Relaxed point defects in P4Th3 (I-43d)

Each is one defect in a periodic cell, named by the atoms that it adds and removes. Nearby atoms may have rearranged, and its site needn't be the most stable one. Unless it was free, the lattice is the bulk crystal's, which may come from another functional.

One interstitial He atom (HeP32Th24), relaxed in r2SCAN with the lattice free:
57
Lattice="-8.6814 -8.6815 0.0001 8.6814 -0.0001 8.6926 -8.6817 8.6818 0.0002" pbc="T T T"
Th -6.48 -5.416 -0.001
Th -10.819 1.095 -0.001
Th -2.145 1.101 0.007
Th -6.472 3.26 0.007
P -7.968 -7.996 0.674
P -9.323 -5.019 0.656
P -7.976 0.698 0.656
P -9.331 3.675 0.674
Th -8.649 -2.16 1.089
Th -8.65 6.522 1.087
P -5.804 -2.842 1.501
P -11.496 -1.479 1.501
P -2.826 -1.487 1.52
P -5.791 5.848 1.519
Th -3.224 -4.33 2.176
Th -14.076 0.01 2.176
Th -5.388 0.017 2.168
Th -3.229 4.344 2.168
P -5.799 -5.822 2.852
P -11.5 1.501 2.852
P -2.818 1.501 2.857
P -5.8 2.86 2.857
Th -8.652 2.193 3.247
Th 0.034 2.168 3.246
P -9.359 -3.723 3.604
P -7.94 -0.598 3.604
P -0.648 -3.648 3.672
P 0.712 -0.673 3.672
Th -6.458 -3.263 4.336
Th -10.841 -1.057 4.336
Th -2.143 -1.075 4.35
Th -6.475 5.436 4.35
P -3.638 -3.655 5.026
P -4.993 -0.671 5.031
P 3.702 -0.666 5.026
P -3.625 5.032 5.031
Th -4.308 -6.501 5.439
He -8.649 -2.159 5.434
Th -4.309 2.181 5.43
P -1.458 -7.185 5.837
P -1.463 1.51 5.843
P -7.155 2.851 5.842
P 1.522 2.864 5.837
Th -1.054 -4.335 6.518
Th -7.548 0.031 6.532
Th 1.118 0.014 6.518
Th -1.071 4.329 6.532
P 1.52 -2.84 7.196
P -1.456 -1.481 7.196
P -7.088 -2.871 7.264
P -1.53 7.233 7.264
Th -4.297 -2.158 7.621
Th 4.361 -2.163 7.621
P -3.629 -5.01 8.011
P -4.989 0.69 8.016
P 3.694 0.69 8.011
P -3.629 3.671 8.016
